Relaxed structures from a DFT study of V at the coincidence interface of Cu(111) with β-Si3N4(0001)

They can include metastable forms and reference structures, such as a clean host or a free molecule. Learned potentials proposed many of the starting structures, and made any amorphous part.

A periodic cell (Cu107V, net moment 2.7 μB), relaxed in r2SCAN:
108
Lattice="10.727 0 0 0 10.727 0 0 0 10.727" pbc="T T T"
Cu 3.581 0 0.001
V 7.15 0 0
Cu 10.72 -0.001 0
Cu 1.787 1.786 0
Cu 5.338 1.812 0.001
Cu 8.961 1.811 0
Cu 0.009 3.586 0
Cu 3.564 3.586 0.001
Cu 7.151 3.569 0.001
Cu 1.787 5.363 0
Cu 5.365 5.363 0.001
Cu 8.937 5.364 -0.001
Cu 0.01 7.14 0
Cu 3.565 7.14 0
Cu 7.151 7.158 -0.001
Cu 1.788 8.94 0
Cu 5.34 8.915 0
Cu 8.963 8.915 -0.001
Cu 1.786 -0.001 1.787
Cu 5.339 -0.001 1.811
Cu 8.961 0 1.81
Cu 0.005 1.793 1.792
Cu 3.568 1.792 1.794
Cu 7.15 1.811 1.812
Cu 1.788 3.578 1.79
Cu 5.358 3.581 1.794
Cu 8.942 3.583 1.792
Cu 0.001 5.363 1.79
Cu 3.572 5.364 1.79
Cu 7.15 5.363 1.786
Cu 1.786 7.149 1.79
Cu 5.359 7.145 1.794
Cu 8.943 7.144 1.793
Cu 0.005 8.934 1.793
Cu 3.568 8.934 1.792
Cu 7.151 8.916 1.811
Cu 0.01 0 3.587
Cu 3.564 -0.001 3.587
Cu 7.151 -0.001 3.569
Cu 1.786 1.79 3.578
Cu 5.358 1.792 3.583
Cu 8.942 1.793 3.581
Cu 0.001 3.578 3.578
Cu 3.572 3.578 3.578
Cu 7.151 3.587 3.586
Cu 1.787 5.364 3.577
Cu 5.361 5.363 3.578
Cu 8.941 5.363 3.578
Cu 0.001 7.149 3.578
Cu 3.574 7.148 3.579
Cu 7.15 7.14 3.587
Cu 1.788 8.935 3.579
Cu 5.359 8.934 3.582
Cu 8.942 8.935 3.582
Cu 1.787 0 5.364
Cu 5.364 0 5.365
Cu 8.938 -0.001 5.363
Cu 0 1.79 5.363
Cu 3.573 1.791 5.364
Cu 7.151 1.787 5.363
Cu 1.786 3.578 5.363
Cu 5.361 3.577 5.364
Cu 8.941 3.578 5.364
Cu 0.001 5.364 5.363
Cu 3.574 5.362 5.364
Cu 7.151 5.363 5.364
Cu 1.788 7.149 5.364
Cu 5.36 7.148 5.363
Cu 8.94 7.15 5.364
Cu 0.002 8.936 5.363
Cu 3.574 8.937 5.365
Cu 7.151 8.94 5.364
Cu 0.011 0 7.14
Cu 3.564 0 7.141
Cu 1.787 1.791 7.149
Cu 5.359 1.792 7.146
Cu 8.943 1.792 7.145
Cu 0.001 3.578 7.148
Cu 3.573 3.577 7.149
Cu 7.151 3.586 7.14
Cu 1.788 5.363 7.15
Cu 5.361 5.363 7.149
Cu 8.941 5.364 7.149
Cu 0.002 7.148 7.15
Cu 3.574 7.148 7.149
Cu 7.151 7.14 7.141
Cu 1.788 8.937 7.149
Cu 5.359 8.934 7.146
Cu 8.943 8.934 7.144
Cu 7.151 0 7.158
Cu 1.788 0 8.94
Cu 5.34 -0.001 8.917
Cu 8.962 0 8.916
Cu 0.006 1.793 8.935
Cu 3.57 1.792 8.934
Cu 7.151 1.811 8.916
Cu 1.788 3.577 8.938
Cu 5.359 3.583 8.934
Cu 8.943 3.581 8.934
Cu 0.002 5.362 8.937
Cu 3.574 5.363 8.937
Cu 7.152 5.363 8.941
Cu 1.787 7.148 8.937
Cu 5.359 7.144 8.935
Cu 8.944 7.145 8.933
Cu 0.006 8.935 8.934
Cu 3.569 8.934 8.935
Cu 7.152 8.915 8.916

A periodic cell (Cu108V, net moment 2.7 μB), relaxed in r2SCAN:
109
Lattice="10.727 0 0 0 10.727 0 0 0 10.727" pbc="T T T"
Cu 3.663 8.943 1.64
Cu 1.798 0.04 1.724
Cu 5.346 0.039 1.747
Cu 8.877 0.055 1.694
Cu 10.7 1.861 1.686
Cu 10.7 5.296 1.686
Cu 1.799 7.118 1.721
Cu 5.345 7.119 1.746
Cu 8.878 7.103 1.695
Cu 7.05 8.942 1.683
Cu 3.568 1.813 1.755
Cu 7.107 1.817 1.753
Cu 1.786 3.578 1.754
Cu 5.337 3.579 1.76
Cu 8.888 3.579 1.753
Cu 3.567 5.343 1.754
Cu 7.107 5.341 1.753
Cu 0.021 8.944 1.772
Cu 2.13 8.941 3.345
Cu 10.671 0.242 3.4
Cu 10.673 6.918 3.397
V 8.77 8.943 3.438
Cu 3.603 0.062 3.541
Cu 7.088 0.052 3.548
Cu 1.787 1.818 3.54
Cu 8.871 1.819 3.547
Cu 10.695 3.579 3.533
Cu 1.788 5.34 3.538
Cu 8.872 5.339 3.546
Cu 3.604 7.095 3.539
Cu 7.09 7.106 3.546
Cu 5.34 8.943 3.531
Cu 5.337 1.825 3.556
Cu 3.557 3.579 3.554
Cu 7.114 3.579 3.558
Cu 5.338 5.333 3.556
Cu 0.186 8.944 4.325
Cu 5.334 0.014 5.336
Cu 3.54 1.789 5.331
Cu 7.131 1.788 5.34
Cu 10.7 1.818 5.331
Cu 1.764 3.579 5.325
Cu 5.336 3.58 5.334
Cu 8.907 3.579 5.334
Cu 10.701 5.34 5.33
Cu 3.539 5.37 5.33
Cu 7.133 5.37 5.34
Cu 5.333 7.143 5.335
Cu 1.71 7.203 5.327
Cu 3.575 8.942 5.336
Cu 7.08 8.942 5.343
Cu 1.71 10.682 5.329
Cu 8.973 7.202 5.375
Cu 8.972 10.684 5.376
Cu 10.595 8.943 6.394
Cu 3.57 0.032 7.118
Cu 7.077 0.056 7.131
Cu 1.801 1.831 7.118
Cu 5.327 1.811 7.109
Cu 8.883 1.829 7.132
Cu 3.563 3.579 7.107
Cu 7.107 3.579 7.112
Cu 10.704 3.58 7.13
Cu 1.802 5.328 7.119
Cu 5.328 5.347 7.11
Cu 8.883 5.33 7.131
Cu 3.572 7.125 7.119
Cu 7.077 7.102 7.13
Cu 5.33 8.942 7.141
Cu 1.962 8.942 7.237
Cu 10.72 0.262 7.269
Cu 10.72 6.896 7.266
Cu 8.589 8.943 7.285
Cu 1.79 0.03 8.936
Cu 5.328 0.035 8.91
Cu 8.886 0.031 8.939
Cu 3.561 1.81 8.903
Cu 7.106 1.811 8.906
Cu 1.789 3.58 8.913
Cu 5.332 3.578 8.899
Cu 8.887 3.58 8.907
Cu 3.562 5.348 8.904
Cu 7.105 5.345 8.905
Cu 1.79 7.127 8.937
Cu 5.329 7.123 8.91
Cu 8.888 7.127 8.939
Cu 10.691 8.941 8.888
Cu 10.705 1.869 8.981
Cu 10.705 5.291 8.981
Cu 3.602 8.942 8.957
Cu 7.038 8.943 9
Cu 3.568 0.036 10.687
Cu 7.104 0.035 10.689
Cu 10.707 0.006 10.692
Cu 1.786 1.81 10.695
Cu 5.335 1.813 10.692
Cu 8.889 1.822 10.681
Cu 3.564 3.578 10.693
Cu 7.106 3.578 10.692
Cu 10.702 3.579 10.699
Cu 1.788 5.347 10.696
Cu 5.335 5.344 10.691
Cu 8.889 5.336 10.681
Cu 3.57 7.123 10.687
Cu 7.104 7.122 10.688
Cu 10.707 7.152 10.694
Cu 1.775 8.943 10.685
Cu 5.333 8.942 10.671
Cu 8.916 8.942 10.713

A periodic cell (Cu59N32Si24V, net moment 2.2 μB), relaxed in r2SCAN with the first 23 atoms held:
116
Lattice="7.5849 0 0 -3.7924 6.5687 0 0 0 25.8632" pbc="T T T"
N 2.398 0.211 22.353
N 6.218 1.977 22.353
Si 0.215 2.674 22.405
N 0.006 4.386 22.438
N 2.779 4.402 22.353
Si -1.581 5.061 22.405
Si 1.384 5.423 22.405
Si 2.376 1.151 23.797
Si 5.415 1.488 23.797
N 1.024 2.183 23.835
N 3.799 2.197 23.798
Si 3.604 3.951 23.797
N -2.411 4.607 23.835
N 1.406 6.37 23.835
Cu 0.073 2.855 25.473
Cu -1.353 5.094 25.473
Cu 1.299 5.21 25.473
Cu 3.699 0.677 25.832
Cu 5.165 2.87 25.832
Cu 2.532 3.043 25.832
Cu 1.276 0.68 25.851
Cu 6.373 0.77 25.851
Cu 3.747 5.14 25.851
Cu 0.025 4.389 1.667
Cu 1.286 2.211 1.949
Cu -2.489 4.387 1.941
Cu 1.278 6.567 1.947
Cu 0.02 0.01 2.004
Cu -1.194 2.22 1.959
Cu 3.816 2.201 1.979
Cu 2.516 4.416 1.965
Cu -1.246 6.53 1.963
Cu 0.041 1.482 4.021
Cu 2.561 1.462 4.003
Cu 5.103 1.475 4.004
Cu -1.209 3.679 3.972
Cu 1.279 3.675 3.975
Cu 3.829 3.674 4.002
Cu -2.489 5.847 4.022
Cu 0.038 5.832 3.978
Cu 2.555 5.853 4.025
Cu 2.571 2.939 6.029
Cu 1.312 0.75 6.069
Cu 3.843 0.742 6.056
Cu 6.371 0.75 6.069
Cu 0.046 2.946 6.067
Cu 5.112 2.948 6.05
Cu -1.212 5.128 6.073
Cu 1.304 5.128 6.072
Cu 3.844 5.131 6.068
Cu 0.067 0.023 8.125
Cu 2.584 0.033 8.147
Cu 5.123 0.032 8.123
Cu -1.216 2.21 8.129
Cu 1.333 2.212 8.101
Cu 3.848 2.218 8.095
Cu -2.473 4.41 8.131
Cu 0.052 4.402 8.137
Cu 2.597 4.391 8.097
Cu 1.325 3.677 10.139
Cu 0.074 1.512 10.158
Cu 2.611 1.517 10.203
Cu 5.097 1.492 10.21
Cu -1.198 3.688 10.18
Cu 3.864 3.67 10.183
Cu 2.603 5.825 10.155
Cu -2.438 5.881 10.238
Cu 0.093 5.856 10.167
V 6.36 0.757 12.229
Cu 1.273 0.939 12.23
Cu 2.506 3.045 12.233
Cu 5.152 3.03 12.242
Cu 3.974 5.14 12.214
Cu 3.816 0.632 12.255
N -0.016 4.369 13.504
N 2.424 0.153 13.644
Si 0.272 2.653 13.616
N 2.703 4.473 13.635
Si -1.649 4.998 13.607
Si 1.299 5.522 13.616
N 6.211 2.02 13.681
N 3.759 2.219 14.981
Si 2.397 1.145 15.07
Si 5.341 1.531 15.109
N 1.006 2.173 15.122
Si 3.551 3.945 15.064
N -2.436 4.605 15.123
N 1.355 6.386 15.15
N 2.381 0.227 16.549
N -0.014 4.385 16.53
N 6.181 1.976 16.561
Si 0.183 2.671 16.56
N 2.771 4.404 16.552
Si -1.597 5.074 16.557
Si 1.369 5.418 16.572
Si 2.397 1.168 18.001
Si 5.366 1.512 18.015
N 0.993 2.179 18.012
N 3.782 2.199 17.989
Si 3.585 3.915 18
N -2.421 4.623 18.015
N 1.398 6.36 18.027
N 2.382 0.225 19.457
N 6.2 1.967 19.463
Si 0.196 2.673 19.473
N -0.004 4.386 19.474
N 2.784 4.401 19.46
Si -1.588 5.071 19.471
Si 1.381 5.416 19.479
Si 2.404 1.169 20.908
Si 5.377 1.507 20.914
N 1.005 2.185 20.924
N 3.793 2.196 20.931
Si 3.6 3.913 20.909
N -2.407 4.618 20.926
N 1.405 6.357 20.929

A periodic cell (Cu59N32Si24V, net moment 2.7 μB), relaxed in r2SCAN with the first 23 atoms held:
116
Lattice="7.5849 0 0 -3.7924 6.5687 0 0 0 25.8632" pbc="T T T"
N 2.398 0.211 22.353
N 6.218 1.977 22.353
Si 0.215 2.674 22.405
N 0.006 4.386 22.438
N 2.779 4.402 22.353
Si -1.581 5.061 22.405
Si 1.384 5.423 22.405
Si 2.376 1.151 23.797
Si 5.415 1.488 23.797
N 1.024 2.183 23.835
N 3.799 2.197 23.798
Si 3.604 3.951 23.797
N -2.411 4.607 23.835
N 1.406 6.37 23.835
Cu 0.073 2.855 25.473
Cu -1.353 5.094 25.473
Cu 1.299 5.21 25.473
Cu 3.699 0.677 25.832
Cu 5.165 2.87 25.832
Cu 2.532 3.043 25.832
Cu 1.276 0.68 25.851
Cu 6.373 0.77 25.851
Cu 3.747 5.14 25.851
Cu 0.02 4.377 1.668
Cu 1.282 2.2 1.949
Cu -2.496 4.375 1.946
Cu 1.274 6.555 1.945
Cu -1.201 2.207 1.961
Cu 3.811 2.187 1.981
Cu 2.512 4.403 1.969
Cu -1.25 6.519 1.964
Cu -3.775 6.567 2.005
Cu 2.551 1.442 4.014
Cu 0.034 1.459 4.024
Cu 5.095 1.452 4.008
Cu 1.274 3.648 3.979
Cu 3.817 3.648 4.011
Cu -1.219 3.653 3.97
Cu -2.499 5.825 4.025
Cu 0.032 5.807 3.974
Cu 2.547 5.831 4.023
Cu 1.294 0.714 6.08
Cu 3.832 0.706 6.053
Cu 6.362 0.713 6.07
Cu 0.035 2.907 6.069
Cu 2.554 2.908 6.063
Cu 5.098 2.912 6.057
Cu -1.223 5.089 6.055
Cu 1.3 5.089 6.068
Cu 3.825 5.097 6.076
Cu -1.23 2.153 8.129
Cu 1.302 2.161 8.137
Cu 3.833 2.168 8.105
Cu -2.492 4.374 8.113
Cu 0.058 4.351 8.108
Cu -1.228 6.549 8.116
Cu 1.323 6.553 8.115
Cu 2.58 4.359 8.153
Cu -3.754 6.546 8.159
Cu -1.191 3.644 10.095
Cu 0.069 5.781 10.103
Cu 2.582 1.435 10.19
Cu 5.065 1.432 10.21
Cu 0.015 1.456 10.235
Cu 1.331 3.6 10.21
Cu 3.869 3.613 10.207
Cu -2.449 5.833 10.224
Cu 2.562 5.78 10.248
Cu 3.831 0.442 12.184
Cu 6.268 0.579 12.229
Cu 1.212 0.842 12.233
Cu 5.352 3.003 12.186
Cu 4.021 5.109 12.225
V 2.783 2.841 12.492
N 0.018 4.363 13.523
N 6.292 2.001 13.64
Si 0.327 2.632 13.617
Si -1.613 4.981 13.628
Si 1.342 5.509 13.611
N 2.445 0.132 13.654
N 2.72 4.446 13.671
N 3.767 2.225 14.848
Si 5.397 1.539 15.037
Si 2.409 1.128 15.075
Si 3.577 3.956 15.093
N -2.415 4.601 15.137
N 1.379 6.395 15.126
N 1.031 2.159 15.154
N 6.174 1.989 16.535
N 0.006 4.385 16.529
N 2.417 0.226 16.556
Si 0.189 2.667 16.562
N 2.785 4.41 16.559
Si -1.573 5.073 16.568
Si 1.38 5.429 16.559
Si 2.402 1.173 18.005
Si 5.371 1.518 17.996
N 0.99 2.172 18.017
N 3.786 2.207 17.963
Si 3.596 3.923 18.009
N -2.41 4.629 18.018
N 1.41 6.365 18.016
N 2.393 0.229 19.458
N 6.197 1.972 19.453
Si 0.196 2.673 19.474
N 0.003 4.389 19.47
N 2.79 4.405 19.46
Si -1.58 5.076 19.476
Si 1.387 5.421 19.473
Si 2.406 1.171 20.912
Si 5.379 1.509 20.91
N 1.005 2.184 20.922
N 3.795 2.199 20.924
Si 3.602 3.916 20.912
N -2.404 4.62 20.924
N 1.409 6.359 20.925

A periodic cell (Cu60N32Si24V, net moment 2.6 μB), relaxed in r2SCAN with the first 23 atoms held:
117
Lattice="7.5849 0 0 -3.7924 6.5687 0 0 0 25.8632" pbc="T T T"
N 2.398 0.211 22.353
N 6.218 1.977 22.353
Si 0.215 2.674 22.405
N 0.006 4.386 22.438
N 2.779 4.402 22.353
Si -1.581 5.061 22.405
Si 1.384 5.423 22.405
Si 2.376 1.151 23.797
Si 5.415 1.488 23.797
N 1.024 2.183 23.835
N 3.799 2.197 23.798
Si 3.604 3.951 23.797
N -2.411 4.607 23.835
N 1.406 6.37 23.835
Cu 0.073 2.855 25.473
Cu -1.353 5.094 25.473
Cu 1.299 5.21 25.473
Cu 3.699 0.677 25.832
Cu 5.165 2.87 25.832
Cu 2.532 3.043 25.832
Cu 1.276 0.68 25.851
Cu 6.373 0.77 25.851
Cu 3.747 5.14 25.851
Cu 0.006 4.386 1.658
Cu 1.266 2.21 1.937
Cu -2.508 4.383 1.937
Cu 1.261 6.564 1.938
Cu 0.006 0.007 1.999
Cu -1.213 2.217 1.96
Cu 3.799 2.197 1.97
Cu 2.495 4.416 1.958
Cu -1.263 6.527 1.959
Cu 0.009 1.477 4.013
Cu 2.527 1.461 3.991
Cu 5.069 1.469 3.991
Cu -1.243 3.675 3.961
Cu 1.244 3.668 3.958
Cu 3.791 3.667 3.989
Cu -2.521 5.84 4.012
Cu 0.006 5.824 3.962
Cu 2.521 5.85 4.011
Cu 3.798 0.729 6.026
Cu 2.517 2.932 6.024
Cu 5.065 2.94 6.026
Cu 3.792 5.121 6.05
Cu 1.265 0.74 6.051
Cu 6.323 0.742 6.052
Cu -0.001 2.938 6.052
Cu -1.257 5.118 6.052
Cu 1.26 5.114 6.052
Cu -0.003 0.013 8.107
Cu 2.529 0.024 8.101
Cu 5.066 0.014 8.097
Cu 1.257 2.192 8.096
Cu 3.79 2.202 8.054
Cu 6.306 2.201 8.102
Cu -2.538 4.402 8.095
Cu -0.004 4.392 8.11
Cu 2.532 4.382 8.102
Cu 2.541 1.505 10.147
Cu 1.238 3.649 10.129
Cu 3.806 3.633 10.148
Cu -1.273 3.69 10.128
Cu 0.018 5.843 10.127
Cu -0.062 1.492 10.166
Cu 5.016 1.474 10.151
Cu 2.536 5.793 10.166
Cu -2.491 5.896 10.163
Cu 6.168 0.575 12.134
Cu 1.195 0.959 12.132
Cu 4.015 5.074 12.133
Cu 3.728 0.631 12.204
Cu 5.189 2.934 12.203
Cu 2.463 3.044 12.203
Si 0.345 2.681 13.541
Si -1.648 4.95 13.539
Si 1.315 5.541 13.54
N 0.004 4.391 13.585
N 2.291 0.128 13.694
N 6.343 1.937 13.696
N 2.752 4.538 13.696
V 0.004 0.011 14.36
N 3.796 2.2 14.97
Si 2.459 1.123 15.088
Si 5.398 1.581 15.089
N 0.979 2.042 15.132
Si 3.533 3.896 15.088
N -2.517 4.719 15.132
N 1.55 6.408 15.133
N 0.004 4.389 16.488
N 2.455 0.221 16.569
N 6.182 2.027 16.57
Si 0.202 2.671 16.567
N 2.754 4.351 16.57
Si -1.582 5.077 16.566
Si 1.393 5.418 16.567
Si 2.417 1.169 18.022
Si 5.379 1.518 18.023
N 1.002 2.169 18.012
N 3.797 2.199 17.991
Si 3.596 3.909 18.022
N -2.416 4.634 18.011
N 1.428 6.362 18.012
N 0.005 4.387 19.447
N 2.394 0.225 19.463
N 6.208 1.969 19.464
Si 0.204 2.672 19.479
N 2.791 4.4 19.464
Si -1.58 5.073 19.478
Si 1.391 5.418 19.478
Si 2.41 1.17 20.922
Si 5.381 1.508 20.922
N 1.011 2.187 20.919
N 3.798 2.197 20.92
Si 3.603 3.913 20.922
N -2.402 4.615 20.919
N 1.407 6.357 20.919

A periodic cell (Cu59N32Si24V, net moment 2.8 μB), relaxed in r2SCAN with the first 23 atoms held:
116
Lattice="7.5849 0 0 -3.7924 6.5687 0 0 0 25.8632" pbc="T T T"
N 2.398 0.211 22.353
N 6.218 1.977 22.353
Si 0.215 2.674 22.405
N 0.006 4.386 22.438
N 2.779 4.402 22.353
Si -1.581 5.061 22.405
Si 1.384 5.423 22.405
Si 2.376 1.151 23.797
Si 5.415 1.488 23.797
N 1.024 2.183 23.835
N 3.799 2.197 23.798
Si 3.604 3.951 23.797
N -2.411 4.607 23.835
N 1.406 6.37 23.835
Cu 0.073 2.855 25.473
Cu -1.353 5.094 25.473
Cu 1.299 5.21 25.473
Cu 3.699 0.677 25.832
Cu 5.165 2.87 25.832
Cu 2.532 3.043 25.832
Cu 1.276 0.68 25.851
Cu 6.373 0.77 25.851
Cu 3.747 5.14 25.851
Cu -0.011 4.382 1.67
Cu 1.245 2.209 1.94
Cu 1.244 6.561 1.946
Cu 7.576 0.003 2.005
Cu -1.236 2.209 1.97
Cu 3.782 2.194 1.981
Cu 2.479 4.411 1.962
Cu 5.056 4.377 1.951
Cu -1.279 6.521 1.959
Cu -0.029 1.47 4.023
Cu 2.488 1.452 3.993
Cu 5.033 1.46 4.013
Cu -1.282 3.664 3.983
Cu 1.21 3.662 3.973
Cu 3.756 3.66 4.013
Cu -2.555 5.832 4.026
Cu -0.03 5.819 3.978
Cu 2.489 5.843 4.022
Cu 3.738 0.727 6.044
Cu 2.469 2.915 6.042
Cu 1.207 0.73 6.064
Cu 6.274 0.731 6.078
Cu -0.053 2.925 6.075
Cu 5.014 2.927 6.066
Cu -1.31 5.107 6.075
Cu 1.21 5.107 6.067
Cu 3.744 5.114 6.073
Cu 2.444 0.02 8.121
Cu 4.988 0.012 8.109
Cu 1.195 2.175 8.114
Cu 3.728 2.189 8.105
Cu -0.065 4.38 8.13
Cu 2.474 4.362 8.119
Cu 4.982 4.391 8.135
Cu 6.253 2.182 8.154
Cu 3.719 6.567 8.158
Cu -0.127 5.835 10.122
Cu -0.08 1.479 10.246
Cu 2.464 1.495 10.204
Cu 4.959 1.484 10.217
Cu 1.149 3.616 10.151
Cu 3.745 3.637 10.216
Cu -1.337 3.669 10.169
Cu -2.588 5.856 10.223
V 2.382 5.808 10.303
Cu 3.785 0.608 12.217
Cu 1.173 0.874 12.248
Cu 2.389 3.019 12.221
Cu 6.239 0.659 12.285
Cu 5.149 2.986 12.265
Cu 3.964 5.113 12.277
N 0.027 4.413 13.5
N 2.435 0.171 13.64
Si 0.299 2.687 13.629
Si -1.611 5.02 13.626
Si 1.399 5.503 13.607
N 6.26 2.082 13.677
N 2.726 4.384 13.661
N 3.813 2.198 14.995
Si 2.432 1.154 15.072
Si 5.413 1.542 15.084
N 1.047 2.189 15.128
Si 3.592 3.913 15.082
N -2.408 4.61 15.128
N 1.429 6.389 15.116
N 0.018 4.395 16.522
N 2.41 0.231 16.55
N 6.218 1.979 16.562
Si 0.216 2.679 16.563
N 2.801 4.399 16.554
Si -1.568 5.08 16.562
Si 1.406 5.423 16.553
Si 2.421 1.172 18.003
Si 5.392 1.515 18.007
N 1.019 2.186 18.018
N 3.807 2.201 17.993
Si 3.608 3.917 18.005
N -2.398 4.626 18.016
N 1.423 6.362 18.013
N 2.398 0.227 19.459
N 6.216 1.966 19.463
Si 0.211 2.675 19.474
N 0.011 4.389 19.472
N 2.799 4.405 19.459
Si -1.573 5.074 19.473
Si 1.396 5.419 19.469
Si 2.412 1.171 20.91
Si 5.385 1.507 20.91
N 1.013 2.187 20.927
N 3.801 2.198 20.932
Si 3.606 3.915 20.909
N -2.4 4.619 20.925
N 1.412 6.357 20.925

A periodic cell (Cu59N32Si24V, net moment 2.7 μB), relaxed in r2SCAN with the first 23 atoms held:
116
Lattice="7.5849 0 0 -3.7924 6.5687 0 0 0 25.8632" pbc="T T T"
N 2.398 0.211 22.353
N 6.218 1.977 22.353
Si 0.215 2.674 22.405
N 0.006 4.386 22.438
N 2.779 4.402 22.353
Si -1.581 5.061 22.405
Si 1.384 5.423 22.405
Si 2.376 1.151 23.797
Si 5.415 1.488 23.797
N 1.024 2.183 23.835
N 3.799 2.197 23.798
Si 3.604 3.951 23.797
N -2.411 4.607 23.835
N 1.406 6.37 23.835
Cu 0.073 2.855 25.473
Cu -1.353 5.094 25.473
Cu 1.299 5.21 25.473
Cu 3.699 0.677 25.832
Cu 5.165 2.87 25.832
Cu 2.532 3.043 25.832
Cu 1.276 0.68 25.851
Cu 6.373 0.77 25.851
Cu 3.747 5.14 25.851
Cu -0.002 4.387 1.667
Cu 1.256 2.212 1.943
Cu -2.522 4.385 1.944
Cu 1.251 6.567 1.949
Cu -0.002 0.009 2.007
Cu -1.225 2.213 1.964
Cu 3.789 2.198 1.979
Cu 2.486 4.416 1.964
Cu -1.272 6.529 1.964
Cu -0.012 1.48 4.026
Cu 2.507 1.464 4.004
Cu 5.051 1.473 4.013
Cu -1.264 3.675 3.957
Cu 1.228 3.673 3.973
Cu 3.772 3.672 4.009
Cu -2.542 5.844 4.026
Cu -0.011 5.83 3.981
Cu 2.504 5.854 4.03
Cu 3.77 0.735 6.048
Cu 2.492 2.941 6.048
Cu 5.04 2.946 6.047
Cu 1.23 0.744 6.068
Cu 6.297 0.746 6.09
Cu -0.038 2.949 6.054
Cu -1.288 5.113 6.054
Cu 1.237 5.122 6.082
Cu 3.764 5.13 6.088
Cu 2.478 0.005 8.102
Cu 5.024 0.026 8.141
Cu 1.203 2.213 8.089
Cu 3.766 2.211 8.082
Cu 6.278 2.207 8.149
Cu -0.042 4.4 8.129
Cu 5.014 4.403 8.128
Cu 7.548 0.023 8.174
Cu 2.503 4.398 8.157
Cu -0.067 1.509 10.242
V 2.48 1.53 10.174
Cu 5.009 1.476 10.218
Cu -1.302 3.697 10.172
Cu 1.189 3.701 10.164
Cu 3.788 3.678 10.217
Cu -2.544 5.862 10.247
Cu -0.037 5.855 10.16
Cu 2.476 5.835 10.255
Cu 2.414 3.016 12.239
Cu 6.217 0.613 12.25
Cu 3.76 0.656 12.261
Cu 1.179 0.87 12.27
Cu 5.118 2.972 12.258
Cu 3.933 5.121 12.26
N 0.014 4.402 13.492
N 6.262 2.046 13.648
Si 0.291 2.683 13.629
Si -1.632 4.998 13.615
Si 1.382 5.497 13.622
N 2.418 0.148 13.661
N 2.715 4.396 13.674
N 3.806 2.193 14.987
Si 2.426 1.145 15.079
Si 5.409 1.534 15.075
N 1.043 2.187 15.125
Si 3.582 3.911 15.084
N -2.412 4.592 15.127
N 1.412 6.386 15.126
N 0.013 4.39 16.522
N 2.4 0.225 16.555
N 6.214 1.974 16.554
Si 0.212 2.675 16.562
N 2.796 4.395 16.558
Si -1.574 5.072 16.56
Si 1.4 5.419 16.559
Si 2.417 1.168 18.005
Si 5.389 1.512 18.003
N 1.015 2.183 18.017
N 3.803 2.197 17.989
Si 3.605 3.913 18.007
N -2.4 4.62 18.016
N 1.419 6.36 18.016
N 2.394 0.225 19.46
N 6.213 1.966 19.46
Si 0.209 2.673 19.473
N 0.01 4.388 19.472
N 2.797 4.402 19.46
Si -1.575 5.071 19.473
Si 1.394 5.418 19.472
Si 2.41 1.17 20.91
Si 5.384 1.507 20.909
N 1.012 2.186 20.926
N 3.8 2.197 20.931
Si 3.606 3.914 20.911
N -2.4 4.617 20.925
N 1.411 6.357 20.926

A periodic cell (Cu59N32Si24V, net moment 3 μB), relaxed in r2SCAN with the first 23 atoms held:
116
Lattice="7.5849 0 0 -3.7924 6.5687 0 0 0 25.8632" pbc="T T T"
N 2.398 0.211 22.353
N 6.218 1.977 22.353
Si 0.215 2.674 22.405
N 0.006 4.386 22.438
N 2.779 4.402 22.353
Si -1.581 5.061 22.405
Si 1.384 5.423 22.405
Si 2.376 1.151 23.797
Si 5.415 1.488 23.797
N 1.024 2.183 23.835
N 3.799 2.197 23.798
Si 3.604 3.951 23.797
N -2.411 4.607 23.835
N 1.406 6.37 23.835
Cu 0.073 2.855 25.473
Cu -1.353 5.094 25.473
Cu 1.299 5.21 25.473
Cu 3.699 0.677 25.832
Cu 5.165 2.87 25.832
Cu 2.532 3.043 25.832
Cu 1.276 0.68 25.851
Cu 6.373 0.77 25.851
Cu 3.747 5.14 25.851
Cu -0.031 4.405 1.669
Cu 1.226 2.23 1.945
Cu 5.016 0.017 1.954
Cu 7.559 0.024 2.01
Cu -1.255 2.232 1.977
Cu 3.759 2.217 1.984
Cu 2.455 4.435 1.959
Cu 5.04 4.399 1.955
Cu -1.297 6.551 1.975
Cu -0.062 1.513 4.033
Cu 2.454 1.502 4.02
Cu 4.997 1.505 4.016
Cu -1.313 3.708 3.993
Cu 1.174 3.706 3.98
Cu 3.716 3.704 4.014
Cu -2.59 5.877 4.039
Cu -0.063 5.865 3.995
Cu 2.451 5.886 4.026
Cu 1.152 0.801 6.089
Cu 3.693 0.789 6.066
Cu 6.217 0.792 6.078
Cu -0.097 2.988 6.094
Cu 2.412 2.991 6.08
Cu 4.956 2.989 6.058
Cu -1.357 5.17 6.086
Cu 1.16 5.167 6.093
Cu 3.678 5.178 6.081
Cu 2.371 0.102 8.12
Cu 4.931 0.081 8.132
Cu 3.659 2.274 8.119
Cu 6.181 2.26 8.128
Cu 4.895 4.475 8.102
Cu 7.428 0.081 8.153
Cu 1.129 2.286 8.193
Cu -0.113 4.444 8.169
Cu 2.375 4.444 8.21
Cu -1.472 3.777 10.088
Cu -0.186 5.948 10.096
Cu 4.904 1.545 10.21
Cu -0.173 1.575 10.225
Cu 2.406 1.615 10.208
Cu 3.629 3.723 10.219
Cu -2.687 5.966 10.19
Cu 2.324 5.869 10.262
V 0.811 3.801 11.209
Cu 3.803 0.581 12.206
Cu 6.249 0.615 12.242
Cu 1.211 0.946 12.212
Cu 5.283 3.012 12.203
Cu 3.965 5.135 12.233
Cu 2.795 2.854 12.424
N 0.083 4.358 13.318
N 2.458 0.132 13.634
Si 0.311 2.604 13.616
Si -1.611 4.99 13.562
Si 1.446 5.496 13.601
N 6.271 2.022 13.667
N 2.779 4.407 13.687
N 3.819 2.182 14.978
Si 2.449 1.117 15.064
Si 5.417 1.516 15.074
N 1.065 2.163 15.119
Si 3.635 3.907 15.091
N -2.349 4.567 15.104
N 1.419 6.363 15.113
N 2.424 0.21 16.547
N 0.044 4.368 16.492
Si -1.54 5.056 16.549
N 6.229 1.953 16.55
Si 0.228 2.651 16.553
N 2.837 4.396 16.553
Si 1.428 5.4 16.551
Si 2.432 1.156 18
Si 5.402 1.498 18.001
N 1.028 2.17 18.011
N 3.819 2.187 17.982
Si 3.63 3.904 18.008
N -2.372 4.606 18.006
N 1.432 6.345 18.006
N 2.405 0.218 19.457
N 6.224 1.954 19.456
Si 0.219 2.663 19.469
N 0.023 4.378 19.462
N 2.814 4.398 19.454
Si -1.561 5.064 19.471
Si 1.407 5.408 19.468
Si 2.416 1.167 20.91
Si 5.39 1.502 20.908
N 1.017 2.182 20.925
N 3.806 2.193 20.927
Si 3.612 3.911 20.913
N -2.393 4.613 20.921
N 1.417 6.351 20.919
